Relaxed structures: P63/mmc Ti2AlN(0001) on I41md NbAs(101)

8 cells of Ti2AlN(0001) on 3 of NbAs(101), with [14-50] along [1-3-1]; the film is strained by +2.7% and +0.5% in the plane and −0.8% along its normal. The learned potential PET-MAD placed the film on the substrate, for up to three pairs of terminations. DFT then relaxed up to 6 Å on each side of the interface, with the rest of the substrate held and the rest of the film rigid, and the same atoms of each slab alone.

The strained slab of P63/mmc Ti2AlN(0001) alone (16 Al, 16 N and 32 Ti atoms), relaxed in r2SCAN+rVV10:
64
Lattice="-5.1803 -6.1083 0 5.1803 -6.1083 0 0 0 25.6" pbc="T T F"
Ti -0.059 -11.115 7.191
Ti -0.059 -8.061 7.191
Ti -2.649 -6.535 7.192
Ti 2.531 -6.534 7.191
Ti -0.059 -5.007 7.192
Ti -2.649 -3.48 7.191
Ti 2.531 -3.48 7.191
Ti -0.059 -1.953 7.191
N -0.912 -9.588 8.3
N -3.502 -8.061 8.3
N 1.678 -8.061 8.3
N -0.912 -6.534 8.3
N 4.268 -6.534 8.3
N -3.502 -5.007 8.3
N 1.678 -5.007 8.3
N -0.912 -3.48 8.3
Ti 0.819 -9.588 9.449
Ti -1.771 -8.061 9.45
Ti 3.409 -8.061 9.45
Ti -4.361 -6.534 9.449
Ti 0.819 -6.534 9.449
Ti -1.771 -5.007 9.449
Ti 3.409 -5.007 9.449
Ti 0.819 -3.479 9.449
Al -0.027 -11.114 11.682
Al -0.027 -8.06 11.682
Al -2.617 -6.533 11.682
Al 2.563 -6.533 11.682
Al -0.027 -5.006 11.682
Al -2.617 -3.479 11.682
Al 2.563 -3.479 11.682
Al -0.027 -1.952 11.682
Ti 0.83 -9.589 13.876
Ti -1.761 -8.062 13.876
Ti 3.42 -8.062 13.876
Ti -4.351 -6.534 13.876
Ti 0.83 -6.535 13.876
Ti -1.761 -5.007 13.876
Ti 3.42 -5.007 13.876
Ti 0.83 -3.48 13.876
N -0.899 -9.589 15.014
N -3.489 -8.062 15.014
N 1.691 -8.062 15.014
N -0.899 -6.535 15.014
N 4.281 -6.535 15.014
N -3.489 -5.007 15.014
N 1.691 -5.007 15.014
N -0.899 -3.48 15.014
Ti -0.035 -11.118 16.171
Ti -0.035 -8.064 16.171
Ti -2.626 -6.537 16.171
Ti 2.555 -6.537 16.171
Ti -0.035 -5.01 16.171
Ti -2.626 -3.483 16.171
Ti 2.555 -3.483 16.171
Ti -0.035 -1.956 16.171
Al 0.822 -9.593 18.387
Al -1.768 -8.066 18.387
Al 3.413 -8.066 18.387
Al -4.358 -6.539 18.387
Al 0.822 -6.539 18.387
Al -1.768 -5.012 18.387
Al 3.413 -5.012 18.387
Al 0.822 -3.485 18.387

The interface (16 Al, 24 As, 16 N, 24 Nb and 32 Ti atoms), relaxed in r2SCAN+rVV10:
112
Lattice="-5.1803 -6.1083 0 5.1803 -6.1083 0 0 0 38.4" pbc="T T F"
Nb -1.729 -8.361 6.769
Nb 1.725 -8.361 6.769
Nb -0.002 -2.252 6.769
Nb -3.452 -6.129 7.469
Nb 0.002 -6.129 7.469
Nb 3.455 -6.129 7.469
As 0 -10.17 7.774
As -1.726 -4.061 7.774
As 1.727 -4.061 7.774
As -1.726 -7.309 8.979
As 1.727 -7.309 8.979
As 0 -1.2 8.979
Nb -1.727 -9.759 9.845
Nb 1.726 -9.759 9.845
Nb -0.001 -3.651 9.845
Nb -3.451 -6.916 10.822
Nb 0.002 -6.916 10.822
Nb 3.456 -6.916 10.822
As 0 -11.113 11.283
As -1.727 -5.005 11.283
As 1.726 -5.005 11.283
As -1.727 -8.387 12.12
As 1.727 -8.387 12.12
As 0 -2.279 12.12
Nb -3.454 -4.655 13.22
Nb 0 -4.655 13.22
Nb 3.454 -4.655 13.22
Nb -3.442 -7.972 14.056
Nb -0.011 -7.973 14.058
Nb 3.458 -7.983 14.058
As 1.716 -6.099 14.548
As -5.166 -6.093 14.556
As -1.728 -6.071 14.599
As -1.727 -9.4 15.424
As 1.717 -9.338 15.463
As 0.021 -3.236 15.462
Nb 3.452 -5.765 16.419
Nb -3.486 -5.627 16.49
Nb 0.04 -5.641 16.48
Nb -0.056 -8.879 17.397
Nb 1.779 -2.796 17.407
Nb -1.706 -2.699 17.399
As -1.73 -6.928 17.928
As 1.645 -7.005 18.191
As 0.097 -0.887 18.161
As 3.501 -4.549 18.486
As -3.407 -4.168 18.614
As -0.054 -4.228 18.602
Ti 3.451 -6.878 20.293
Ti 0.893 -8.488 20.402
Ti 0.763 -2.361 20.392
Ti -1.775 -7.02 20.454
Ti -4.377 -5.459 20.479
Ti 0.87 -5.466 20.512
Ti -1.734 -3.896 20.518
Ti -1.749 -9.916 20.653
N 0.019 -10.011 21.618
N 2.586 -8.459 21.563
N -0.018 -6.967 21.563
N -2.617 -5.45 21.593
N 2.581 -5.413 21.628
N -0.045 -0.855 21.614
N -2.663 -8.431 21.65
N -0.007 -3.896 21.667
Ti 1.73 -6.964 22.737
Ti -0.878 -5.439 22.745
Ti -0.886 -2.354 22.733
Ti 1.716 -9.999 22.758
Ti -0.849 -8.456 22.776
Ti -3.479 -6.942 22.758
Ti 4.305 -5.443 22.762
Ti 1.698 -3.882 22.778
Al -1.728 -10.003 24.979
Al 0.862 -8.476 24.979
Al -1.728 -6.948 24.979
Al 3.453 -6.948 24.979
Al -4.318 -5.421 24.979
Al 0.862 -5.421 24.979
Al -1.728 -3.894 24.979
Al 0.862 -2.367 24.979
Ti 1.719 -10.004 27.172
Ti -0.871 -8.477 27.172
Ti -3.461 -6.95 27.172
Ti 1.719 -6.95 27.172
Ti -0.871 -5.423 27.172
Ti 4.309 -5.423 27.172
Ti 1.719 -3.896 27.172
Ti -0.871 -2.369 27.172
N -0.009 -10.004 28.31
N -2.6 -8.477 28.31
N 2.581 -8.477 28.31
N -0.009 -6.95 28.31
N -2.6 -5.423 28.31
N 2.581 -5.423 28.31
N -0.009 -3.896 28.31
N -0.01 -0.842 28.31
Ti -1.736 -10.007 29.467
Ti 0.854 -8.479 29.467
Ti -1.736 -6.952 29.467
Ti 3.444 -6.952 29.467
Ti -4.326 -5.425 29.467
Ti 0.854 -5.425 29.467
Ti -1.736 -3.898 29.467
Ti 0.854 -2.371 29.467
Al 1.712 -10.008 31.683
Al -0.878 -8.481 31.683
Al -3.468 -6.954 31.683
Al 1.712 -6.954 31.683
Al -0.878 -5.427 31.683
Al 4.302 -5.427 31.683
Al 1.712 -3.9 31.683
Al -0.878 -2.373 31.683
